Relaxed structures: Fd-3m CoAl2O4(111) on Cmcm Ta3N5(110)

2 cells of CoAl2O4(111) on 1 of Ta3N5(110), with [10-1] along [1-10]; the film is strained by +4.0% and −4.0% in the plane and +0.2% along its normal. The learned potential PET-MAD placed the film on the substrate, for up to three pairs of terminations. DFT then relaxed up to 6 Å on each side of the interface, with the rest of the substrate held and the rest of the film rigid, and the same atoms of each slab alone.

The interface (32 Al, 16 Co, 70 N, 64 O and 42 Ta atoms), relaxed in r2SCAN+rVV10:
224
Lattice="5.4743 0 0 0 10.272 0 0 0 60.48" pbc="T T F"
N 0.017 5.902 7.505
N 0.022 9.509 7.507
N 0.725 2.568 7.809
Ta 0.86 7.705 8.041
Ta 1.366 0.642 8.226
Ta 1.364 4.5 8.226
N 2.422 6.398 8.348
N 2.427 9.009 8.344
N 3.302 1.212 8.708
N 3.303 3.927 8.703
Ta 4.069 5.758 8.984
Ta 4.071 9.65 8.986
Ta 4.644 2.568 9.261
N 5.16 7.705 9.532
N 0.367 0.751 9.795
N 0.366 4.384 9.794
N 3.914 5.898 11.099
N 3.913 9.512 11.099
N 4.569 2.568 11.355
Ta 4.955 7.702 11.558
Ta 0.092 0.607 11.786
Ta 0.092 4.526 11.787
N 0.919 6.36 12.139
N 0.922 9.046 12.14
N 1.83 1.224 12.407
N 1.83 3.912 12.407
Ta 2.659 5.753 12.721
Ta 2.659 9.655 12.721
Ta 3.265 2.568 12.95
N 3.649 7.704 13.095
N 4.333 0.757 13.354
N 4.333 4.379 13.354
N 2.53 5.893 14.742
N 2.53 9.515 14.742
N 3.214 2.568 15.001
Ta 3.597 7.704 15.146
Ta 4.203 0.617 15.375
Ta 4.203 4.519 15.375
N 5.033 6.36 15.689
N 5.033 9.048 15.689
N 0.459 1.224 16.03
N 0.459 3.912 16.03
Ta 1.289 5.753 16.344
Ta 1.289 9.655 16.344
Ta 1.895 2.568 16.573
N 2.278 7.704 16.718
N 2.962 0.757 16.977
N 2.962 4.379 16.977
N 1.159 5.893 18.366
N 1.159 9.515 18.366
N 1.843 2.568 18.625
Ta 2.226 7.704 18.77
Ta 2.832 0.617 18.999
Ta 2.832 4.519 18.999
N 3.662 6.36 19.313
N 3.662 9.048 19.313
N 4.563 1.224 19.654
N 4.563 3.912 19.654
Ta 5.392 5.753 19.967
Ta 5.392 9.655 19.967
Ta 0.524 2.568 20.197
N 0.907 7.704 20.342
N 1.591 0.757 20.6
N 1.591 4.379 20.6
N 5.263 5.893 21.989
N 5.263 9.515 21.989
N 0.472 2.568 22.248
Ta 0.856 7.704 22.393
Ta 1.462 0.617 22.622
Ta 1.462 4.519 22.622
N 2.291 6.36 22.936
N 2.291 9.048 22.936
N 3.192 1.224 23.277
N 3.192 3.912 23.277
Ta 4.021 5.753 23.591
Ta 4.021 9.655 23.591
Ta 4.627 2.568 23.82
N 5.011 7.704 23.965
N 0.221 0.757 24.224
N 0.221 4.379 24.224
N 3.892 5.893 25.613
N 3.892 9.515 25.613
N 4.576 2.568 25.871
Ta 4.959 7.704 26.016
Ta 0.091 0.617 26.246
Ta 0.091 4.519 26.246
N 0.919 9.05 26.522
N 0.912 6.36 26.585
N 1.825 1.223 26.837
N 1.826 3.919 26.85
Ta 2.663 5.762 27.224
Ta 2.653 9.656 27.161
Ta 3.248 2.573 27.374
N 3.625 7.711 27.608
N 4.313 0.753 27.866
N 4.306 4.366 27.859
N 2.373 9.521 29.161
N 2.505 5.873 29.258
N 3.062 2.576 29.389
Ta 3.501 7.71 29.717
Ta 4.177 0.58 29.936
Ta 4.12 4.477 29.934
N 4.936 9.048 30.22
N 4.872 6.35 30.308
N 0.441 3.935 30.402
N 0.308 1.272 30.641
Ta 1.164 5.75 30.749
Ta 1.368 9.663 30.739
Ta 1.94 2.489 30.902
N 2.111 7.848 31.23
N 2.769 0.747 31.42
N 3.017 4.061 31.614
O 1.278 5.685 32.596
Al 2.674 4.761 33.331
Co 1.64 7.549 33.279
Co 5.465 2.906 33.993
O 4.033 4.062 34.406
O 2.815 6.255 34.439
O 0.035 1.131 34.456
O 1.505 3.956 34.502
O 1.345 8.999 34.5
O 2.823 1.417 34.615
O 0.134 6.615 34.666
Al 1.471 0.394 35.298
Al 4.198 5.721 35.521
Al 4.187 0.735 35.622
Al 2.741 3.042 35.583
Al 1.448 5.668 35.621
Al 0.256 8.145 35.691
O 5.433 9.839 36.401
O 2.816 4.771 36.503
O 2.78 10.198 36.641
O 1.519 2.16 36.695
O 4.024 2.19 36.723
O 0.047 5.066 36.693
O 4.318 7.304 36.659
O 1.381 7.223 36.79
Co 0.068 3.22 37.347
Co 2.855 8.373 37.337
Al 2.718 1.422 37.899
Al 0.029 6.54 37.934
Co 0.005 9.935 38.423
Co 2.75 4.788 38.461
O 2.748 2.942 39.125
O 0.011 8.078 39.125
O 1.513 0.686 39.151
O 3.982 0.684 39.151
O 1.245 5.82 39.151
O 4.25 5.822 39.151
O 0.011 3.175 39.281
O 2.748 8.311 39.281
Al 1.379 2.295 40.243
Al 4.116 2.295 40.243
Al 0.01 4.864 40.244
Al 1.379 7.431 40.243
Al 4.116 7.431 40.243
Al 2.747 10 40.244
O 2.748 1.417 41.205
O 0.011 6.553 41.205
O 1.245 3.906 41.335
O 4.25 3.905 41.335
O 1.513 9.041 41.335
O 3.982 9.043 41.335
O 0.011 1.65 41.361
O 2.748 6.786 41.361
Co 2.748 4.926 42
Co 0.011 10.062 42
Al 0.01 3.151 42.576
Al 2.748 8.287 42.576
Co 2.748 1.377 43.153
Co 0.01 6.513 43.153
O 1.245 2.396 43.817
O 4.25 2.398 43.817
O 0.011 4.654 43.791
O 1.513 7.534 43.817
O 3.982 7.532 43.817
O 2.748 9.79 43.791
O 2.748 4.887 43.947
O 0.011 10.023 43.947
Al 0.01 1.44 44.91
Al 1.379 4.007 44.908
Al 4.116 4.007 44.908
Al 2.747 6.576 44.91
Al 1.379 9.143 44.908
Al 4.116 9.143 44.908
O 0.011 3.129 45.871
O 2.748 8.265 45.871
O 1.245 0.483 46.001
O 4.25 0.481 46.001
O 2.748 3.362 46.027
O 1.513 5.617 46.001
O 3.982 5.619 46.001
O 0.011 8.498 46.027
Co 2.747 1.503 46.738
Co 0.015 6.656 46.667
Al 2.764 4.889 47.191
Al 5.442 10.012 47.274
Co 0.113 3.079 47.824
Co 2.787 8.259 47.787
O 4.097 4.216 48.328
O 1.59 4.142 48.448
O 2.774 6.415 48.406
O 0.021 1.267 48.528
O 1.278 9.255 48.465
O 4.25 9.254 48.475
O 0.079 6.737 48.61
O 2.688 1.629 48.769
Al 4.172 5.781 49.444
Al 1.432 0.452 49.543
Al 2.98 3.34 49.479
Al 1.455 5.728 49.541
Al 5.451 8.404 49.62
Al 4.187 0.828 49.92
O 2.847 4.907 50.456
O 0.058 5.112 50.479
O 0.061 10.055 50.559
O 2.753 0.036 50.695
O 4.035 2.504 50.709
O 4.239 7.396 50.711
O 1.244 7.356 50.853
Co 2.732 8.503 51.048
Al 5.407 6.411 51.723
Co 4.417 3.957 51.886
O 4.859 5.412 52.988

The strained slab of Fd-3m CoAl2O4(111) alone (32 Al, 16 Co and 64 O atoms), relaxed in r2SCAN+rVV10:
112
Lattice="5.4743 0 0 0 10.272 0 0 0 34.56" pbc="T T F"
O 2.127 5.995 6.851
Co 1.603 7.402 7.977
Al 2.67 5.002 8.115
Co 5.465 2.939 8.737
O 4 4.114 8.996
O 1.492 4.051 9.144
O 0.016 1.151 9.163
O 1.321 8.948 9.171
O 2.797 1.413 9.296
O 2.775 6.335 9.339
O 0.131 6.562 9.371
Al 1.451 0.343 9.933
Al 2.706 3.042 10.246
Al 4.17 0.734 10.315
Al 4.191 5.733 10.283
Al 1.438 5.67 10.405
Al 0.257 8.129 10.379
O 5.417 9.828 11.086
O 2.821 4.72 11.22
O 2.753 10.201 11.323
O 1.51 2.196 11.391
O 4.004 2.191 11.401
O 0.032 5.058 11.428
O 4.324 7.306 11.383
O 1.36 7.227 11.525
Co 2.847 8.382 12.035
Co 0.042 3.2 12.057
Al 2.7 1.434 12.588
Al 0.019 6.558 12.661
Co 5.472 9.944 13.113
Co 2.745 4.787 13.179
O 2.741 2.949 13.83
O 0.004 8.085 13.83
O 1.507 0.694 13.856
O 3.976 0.692 13.857
O 1.239 5.828 13.857
O 4.244 5.83 13.856
O 0.004 3.183 13.987
O 2.741 8.319 13.987
Al 1.373 2.303 14.948
Al 4.11 2.303 14.948
Al 0.004 4.872 14.95
Al 1.373 7.439 14.948
Al 4.11 7.439 14.948
Al 2.741 10.008 14.95
O 2.742 1.425 15.911
O 0.005 6.561 15.911
O 1.238 3.914 16.041
O 4.244 3.913 16.041
O 1.507 9.049 16.041
O 3.976 9.05 16.041
O 0.004 1.658 16.067
O 2.741 6.794 16.067
Co 2.741 4.934 16.705
Co 0.004 10.069 16.705
Al 0.004 3.159 17.281
Al 2.741 8.295 17.281
Co 2.741 1.385 17.858
Co 0.004 6.521 17.858
O 1.239 2.404 18.522
O 4.244 2.405 18.522
O 0.004 4.661 18.496
O 1.507 7.542 18.522
O 3.976 7.54 18.522
O 2.741 9.797 18.496
O 2.741 4.895 18.652
O 0.004 10.031 18.652
Al 0.004 1.448 19.615
Al 1.373 4.015 19.614
Al 4.11 4.015 19.614
Al 2.741 6.584 19.615
Al 1.373 9.151 19.614
Al 4.11 9.151 19.614
O 0.005 3.137 20.577
O 2.742 8.273 20.577
O 1.238 0.49 20.706
O 4.244 0.489 20.706
O 2.741 3.37 20.732
O 1.507 5.625 20.706
O 3.976 5.626 20.706
O 0.004 8.506 20.732
Co 2.74 1.51 21.444
Co 0.009 6.664 21.372
Al 2.757 4.897 21.897
Al 5.436 10.02 21.98
Co 0.106 3.087 22.529
Co 2.78 8.267 22.492
O 4.091 4.223 23.033
O 2.768 6.422 23.112
O 0.014 1.274 23.233
O 1.584 4.15 23.154
O 1.272 9.263 23.17
O 4.243 9.261 23.18
O 0.072 6.745 23.315
O 2.681 1.637 23.474
Al 4.166 5.789 24.149
Al 1.426 0.46 24.249
Al 2.974 3.348 24.185
Al 1.449 5.736 24.247
Al 5.444 8.412 24.326
Al 4.18 0.835 24.625
O 2.841 4.915 25.162
O 0.051 5.12 25.184
O 0.055 10.062 25.264
O 2.746 0.043 25.4
O 4.029 2.512 25.415
O 4.232 7.404 25.417
O 1.237 7.363 25.558
Co 2.726 8.51 25.753
Al 5.4 6.419 26.429
Co 4.411 3.964 26.592
O 4.853 5.419 27.694

The interface (32 Al, 16 Co, 70 N, 64 O and 42 Ta atoms), relaxed in r2SCAN+rVV10:
224
Lattice="5.4743 0 0 0 10.272 0 0 0 60.48" pbc="T T F"
N 0.017 5.902 7.505
N 0.022 9.509 7.508
N 0.725 2.568 7.809
Ta 0.86 7.705 8.041
Ta 1.366 0.642 8.227
Ta 1.364 4.5 8.226
N 2.422 6.398 8.349
N 2.427 9.009 8.344
N 3.302 1.212 8.708
N 3.303 3.927 8.704
Ta 4.069 5.758 8.985
Ta 4.071 9.65 8.986
Ta 4.644 2.568 9.261
N 5.16 7.705 9.533
N 0.367 0.751 9.795
N 0.366 4.384 9.794
N 3.914 5.898 11.1
N 3.913 9.512 11.099
N 4.569 2.568 11.355
Ta 4.955 7.702 11.559
Ta 0.092 0.607 11.787
Ta 0.092 4.526 11.787
N 0.919 6.36 12.14
N 0.922 9.046 12.14
N 1.83 1.224 12.407
N 1.83 3.912 12.407
Ta 2.659 5.753 12.721
Ta 2.659 9.655 12.721
Ta 3.265 2.568 12.95
N 3.649 7.704 13.095
N 4.333 0.757 13.354
N 4.333 4.379 13.354
N 2.53 5.893 14.743
N 2.53 9.515 14.743
N 3.214 2.568 15.001
Ta 3.597 7.704 15.146
Ta 4.203 0.617 15.376
Ta 4.203 4.519 15.376
N 5.033 6.36 15.69
N 5.033 9.048 15.69
N 0.459 1.224 16.03
N 0.459 3.912 16.03
Ta 1.289 5.753 16.344
Ta 1.289 9.655 16.344
Ta 1.895 2.568 16.573
N 2.278 7.704 16.719
N 2.962 0.757 16.977
N 2.962 4.379 16.977
N 1.159 5.893 18.366
N 1.159 9.515 18.366
N 1.843 2.568 18.625
Ta 2.226 7.704 18.77
Ta 2.832 0.617 18.999
Ta 2.832 4.519 18.999
N 3.662 6.36 19.313
N 3.662 9.048 19.313
N 4.563 1.224 19.654
N 4.563 3.912 19.654
Ta 5.392 5.753 19.968
Ta 5.392 9.655 19.968
Ta 0.524 2.568 20.197
N 0.907 7.704 20.342
N 1.591 0.757 20.601
N 1.591 4.379 20.601
N 5.263 5.893 21.99
N 5.263 9.515 21.99
N 0.472 2.568 22.248
Ta 0.856 7.704 22.393
Ta 1.462 0.617 22.622
Ta 1.462 4.519 22.622
N 2.291 6.36 22.936
N 2.291 9.048 22.936
N 3.192 1.224 23.277
N 3.192 3.912 23.277
Ta 4.021 5.753 23.591
Ta 4.021 9.655 23.591
Ta 4.627 2.568 23.82
N 5.011 7.704 23.965
N 0.221 0.757 24.224
N 0.221 4.379 24.224
N 3.892 5.893 25.613
N 3.892 9.515 25.613
N 4.576 2.568 25.872
Ta 4.959 7.704 26.017
Ta 0.091 0.617 26.246
Ta 0.091 4.519 26.246
N 0.919 9.05 26.523
N 0.912 6.36 26.585
N 1.825 1.223 26.837
N 1.825 3.919 26.851
Ta 2.663 5.762 27.225
Ta 2.653 9.656 27.161
Ta 3.248 2.573 27.374
N 3.625 7.711 27.608
N 4.313 0.753 27.866
N 4.306 4.365 27.859
N 2.374 9.521 29.161
N 2.505 5.872 29.259
N 3.062 2.576 29.39
Ta 3.501 7.71 29.717
Ta 4.177 0.58 29.936
Ta 4.12 4.477 29.935
N 4.937 9.048 30.22
N 4.873 6.35 30.308
N 0.441 3.935 30.403
N 0.309 1.272 30.64
Ta 1.165 5.75 30.75
Ta 1.369 9.662 30.739
Ta 1.94 2.489 30.902
N 2.112 7.848 31.23
N 2.769 0.747 31.421
N 3.016 4.062 31.614
O 1.279 5.687 32.597
Al 2.675 4.762 33.331
Co 1.646 7.55 33.28
Co 5.466 2.91 33.993
O 4.035 4.066 34.407
O 2.816 6.257 34.438
O 0.037 1.134 34.457
O 1.506 3.959 34.503
O 1.347 9.001 34.499
O 2.826 1.419 34.615
O 0.135 6.616 34.667
Al 1.474 0.396 35.298
Al 4.199 5.724 35.522
Al 4.189 0.738 35.622
Al 2.743 3.044 35.583
Al 1.449 5.67 35.622
Al 0.258 8.147 35.69
O 5.436 9.841 36.401
O 2.818 4.773 36.503
O 2.782 10.2 36.64
O 1.521 2.162 36.695
O 4.026 2.193 36.723
O 0.048 5.069 36.694
O 4.32 7.308 36.66
O 1.383 7.226 36.79
Co 0.07 3.222 37.347
Co 2.856 8.375 37.337
Al 2.72 1.424 37.899
Al 0.031 6.542 37.935
Co 0.007 9.937 38.423
Co 2.752 4.79 38.461
O 2.75 2.944 39.125
O 0.013 8.08 39.125
O 1.515 0.688 39.151
O 3.984 0.687 39.151
O 1.247 5.823 39.151
O 4.252 5.824 39.151
O 0.013 3.177 39.281
O 2.75 8.313 39.281
Al 1.381 2.297 40.243
Al 4.118 2.298 40.243
Al 0.012 4.867 40.244
Al 1.381 7.434 40.243
Al 4.118 7.434 40.243
Al 2.749 10.003 40.244
O 2.75 1.42 41.206
O 0.013 6.556 41.206
O 1.247 3.909 41.335
O 4.252 3.908 41.335
O 1.515 9.044 41.335
O 3.984 9.045 41.335
O 0.013 1.653 41.361
O 2.75 6.789 41.361
Co 2.75 4.928 42
Co 0.013 10.064 42
Al 0.012 3.154 42.576
Al 2.749 8.29 42.576
Co 2.749 1.38 43.153
Co 0.012 6.516 43.153
O 1.247 2.399 43.817
O 4.252 2.4 43.817
O 0.013 4.656 43.791
O 1.515 7.536 43.817
O 3.984 7.535 43.817
O 2.75 9.792 43.791
O 2.75 4.889 43.947
O 0.013 10.025 43.947
Al 0.012 1.443 44.91
Al 1.381 4.01 44.909
Al 4.118 4.01 44.909
Al 2.749 6.579 44.91
Al 1.381 9.146 44.909
Al 4.118 9.146 44.909
O 0.013 3.131 45.871
O 2.75 8.268 45.871
O 1.247 0.485 46.001
O 4.252 0.484 46.001
O 2.75 3.365 46.027
O 1.515 5.62 46.001
O 3.984 5.621 46.001
O 0.013 8.501 46.027
Co 2.749 1.505 46.737
Co 0.017 6.659 46.666
Al 2.766 4.891 47.191
Al 5.444 10.015 47.274
Co 0.115 3.082 47.823
Co 2.789 8.261 47.787
O 4.099 4.218 48.329
O 1.593 4.144 48.448
O 2.777 6.417 48.407
O 0.023 1.27 48.528
O 1.28 9.257 48.464
O 4.251 9.256 48.475
O 0.08 6.74 48.61
O 2.689 1.633 48.768
Al 4.174 5.784 49.444
Al 1.434 0.455 49.543
Al 2.982 3.343 49.481
Al 1.457 5.731 49.541
Al 5.452 8.407 49.621
Al 4.188 0.831 49.92
O 2.849 4.911 50.457
O 0.06 5.114 50.479
O 0.063 10.058 50.559
O 2.754 0.038 50.695
O 4.038 2.507 50.709
O 4.24 7.399 50.713
O 1.246 7.358 50.853
Co 2.734 8.506 51.049
Al 5.409 6.414 51.723
Co 4.423 3.958 51.888
O 4.865 5.413 52.988

The strained slab of Fd-3m CoAl2O4(111) alone (32 Al, 16 Co and 64 O atoms), relaxed in r2SCAN+rVV10:
112
Lattice="5.4743 0 0 0 10.272 0 0 0 34.56" pbc="T T F"
O 2.131 6 6.851
Co 1.609 7.407 7.978
Al 2.672 5.005 8.114
Co 5.467 2.943 8.737
O 4.002 4.117 8.996
O 1.494 4.055 9.144
O 0.019 1.155 9.163
O 1.324 8.952 9.171
O 2.799 1.416 9.296
O 2.777 6.338 9.339
O 0.133 6.565 9.371
Al 1.454 0.347 9.933
Al 2.708 3.046 10.246
Al 4.173 0.738 10.315
Al 4.193 5.737 10.284
Al 1.44 5.674 10.405
Al 0.26 8.132 10.379
O 5.419 9.831 11.086
O 2.823 4.724 11.22
O 2.756 10.204 11.323
O 1.512 2.199 11.391
O 4.006 2.195 11.401
O 0.035 5.061 11.429
O 4.327 7.309 11.383
O 1.362 7.23 11.525
Co 2.849 8.385 12.035
Co 0.044 3.204 12.056
Al 2.703 1.437 12.588
Al 0.022 6.562 12.661
Co 0.001 9.947 13.113
Co 2.748 4.79 13.179
O 2.744 2.953 13.83
O 0.007 8.088 13.83
O 1.509 0.697 13.856
O 3.978 0.695 13.857
O 1.241 5.831 13.857
O 4.246 5.833 13.856
O 0.007 3.186 13.987
O 2.744 8.322 13.987
Al 1.375 2.306 14.948
Al 4.112 2.306 14.948
Al 0.006 4.875 14.95
Al 1.375 7.442 14.948
Al 4.112 7.442 14.948
Al 2.743 10.011 14.95
O 2.744 1.428 15.911
O 0.007 6.564 15.911
O 1.241 3.917 16.041
O 4.246 3.916 16.041
O 1.509 9.052 16.041
O 3.978 9.053 16.041
O 0.007 1.661 16.067
O 2.744 6.797 16.067
Co 2.744 4.937 16.705
Co 0.007 10.073 16.705
Al 0.006 3.162 17.281
Al 2.744 8.298 17.281
Co 2.744 1.388 17.858
Co 0.006 6.524 17.858
O 1.241 2.407 18.522
O 4.246 2.409 18.522
O 0.007 4.665 18.496
O 1.509 7.545 18.522
O 3.978 7.543 18.522
O 2.744 9.8 18.496
O 2.744 4.898 18.652
O 0.007 10.034 18.652
Al 0.006 1.451 19.615
Al 1.375 4.018 19.614
Al 4.112 4.018 19.614
Al 2.743 6.587 19.615
Al 1.375 9.154 19.614
Al 4.112 9.154 19.614
O 0.007 3.14 20.577
O 2.744 8.276 20.577
O 1.241 0.493 20.706
O 4.246 0.492 20.706
O 2.744 3.373 20.732
O 1.509 5.628 20.706
O 3.978 5.63 20.706
O 0.007 8.509 20.732
Co 2.743 1.514 21.443
Co 0.011 6.668 21.372
Al 2.76 4.9 21.896
Al 5.438 10.023 21.98
Co 0.109 3.09 22.529
Co 2.783 8.27 22.492
O 4.093 4.227 23.034
O 2.771 6.425 23.112
O 0.017 1.278 23.233
O 1.587 4.153 23.153
O 1.274 9.265 23.17
O 4.245 9.265 23.18
O 0.074 6.749 23.315
O 2.683 1.642 23.474
Al 4.168 5.793 24.15
Al 1.428 0.463 24.249
Al 2.976 3.352 24.186
Al 1.451 5.739 24.246
Al 5.447 8.416 24.326
Al 4.183 0.84 24.625
O 2.843 4.92 25.163
O 0.054 5.123 25.184
O 0.057 10.067 25.265
O 2.748 0.046 25.4
O 4.032 2.516 25.414
O 4.234 7.407 25.419
O 1.24 7.367 25.558
Co 2.728 8.514 25.754
Al 5.403 6.423 26.429
Co 4.417 3.966 26.593
O 4.859 5.422 27.694
